Relaxed structures: Pnnm CaCl2(110) on Pnma SnSe(100)

1 cell of CaCl2(110) on 2 of SnSe(100), with [001] along [010]; the film is strained by +2.8% and −0.7% in the plane and +0.1% along its normal. The learned potential PET-MAD placed the film on the substrate, for up to three pairs of terminations. DFT then relaxed up to 6 Å on each side of the interface, with the rest of the substrate held and the rest of the film rigid, and the same atoms of each slab alone.

The interface (10 Ca, 20 Cl, 16 Se and 16 Sn atoms), relaxed in r2SCAN+rVV10:
62
Lattice="4.1122 0 0 0 9.2161 0 0 0 57.6" pbc="T T F"
Sn 3.068 4.126 6.665
Sn 3.068 8.734 6.665
Se 1.012 2.27 6.97
Se 1.012 6.878 6.97
Se 3.067 4.575 9.367
Se 3.067 9.184 9.367
Sn 1.01 1.81 9.669
Sn 1.01 6.418 9.669
Sn 3.084 2.869 12.429
Sn 3.084 7.477 12.429
Se 1.028 0.089 12.764
Se 1.028 4.697 12.764
Se 3.084 2.393 15.154
Se 3.084 7.001 15.154
Sn 1.028 0.565 15.489
Sn 1.028 5.173 15.489
Sn 3.084 4.043 18.172
Sn 3.084 8.651 18.172
Se 1.028 2.216 18.508
Se 1.028 6.824 18.508
Se 3.084 4.519 20.897
Se 3.084 9.128 20.897
Sn 1.028 1.739 21.232
Sn 1.028 6.347 21.232
Sn 3.092 2.795 23.916
Sn 3.093 7.401 24.008
Se 1.037 0.034 24.276
Se 1.036 4.646 24.26
Se 3.093 2.351 26.601
Se 3.093 6.934 26.721
Sn 1.037 5.052 26.948
Sn 1.037 0.521 26.958
Cl 1.046 2.504 29.631
Cl 3.103 5.572 30.794
Ca 1.047 7.318 31.211
Ca 3.102 2.739 31.25
Cl 3.103 9.095 31.328
Cl 1.046 3.055 33.064
Cl 1.048 7 33.898
Cl 3.102 0.776 35.448
Ca 1.048 2.592 35.708
Ca 3.104 7.202 35.708
Cl 3.105 4.411 35.967
Cl 1.047 7.433 37.486
Cl 1.048 2.17 38.41
Cl 3.102 5.189 39.928
Ca 3.104 2.399 40.189
Ca 1.048 7.006 40.188
Cl 3.105 8.824 40.447
Cl 1.047 2.631 41.967
Cl 1.048 6.583 42.891
Cl 3.102 0.387 44.409
Ca 1.048 2.203 44.669
Ca 3.104 6.812 44.67
Cl 3.105 4.021 44.928
Cl 1.047 7.101 46.437
Cl 1.049 1.811 47.375
Cl 3.106 4.929 48.982
Ca 1.051 6.703 49.072
Ca 3.103 2.071 49.254
Cl 3.109 8.419 49.575
Cl 1.047 2.311 50.902

The strained slab of Pnnm CaCl2(110) alone (10 Ca and 20 Cl atoms), relaxed in r2SCAN+rVV10:
30
Lattice="4.1122 0 0 0 9.2161 0 0 0 34.56" pbc="T T F"
Cl 1.048 2.439 6.569
Cl 3.109 5.567 7.878
Ca 3.104 2.688 8.216
Ca 1.05 7.277 8.394
Cl 3.107 9.054 8.497
Cl 1.05 2.99 10.089
Cl 1.051 6.92 11.032
Cl 3.105 0.788 12.537
Ca 1.051 2.605 12.797
Ca 3.107 7.214 12.798
Cl 3.109 4.423 13.056
Cl 1.051 7.446 14.576
Cl 1.051 2.183 15.5
Cl 3.105 5.202 17.018
Ca 3.107 2.412 17.278
Ca 1.051 7.019 17.278
Cl 3.109 8.837 17.537
Cl 1.051 2.643 19.056
Cl 1.051 6.596 19.98
Cl 3.105 0.399 21.499
Ca 1.051 2.216 21.758
Ca 3.107 6.825 21.759
Cl 3.109 4.034 22.017
Cl 1.051 7.114 23.527
Cl 1.053 1.824 24.464
Cl 3.11 4.941 26.072
Ca 1.054 6.715 26.161
Ca 3.107 2.084 26.343
Cl 3.112 8.431 26.664
Cl 1.051 2.324 27.991
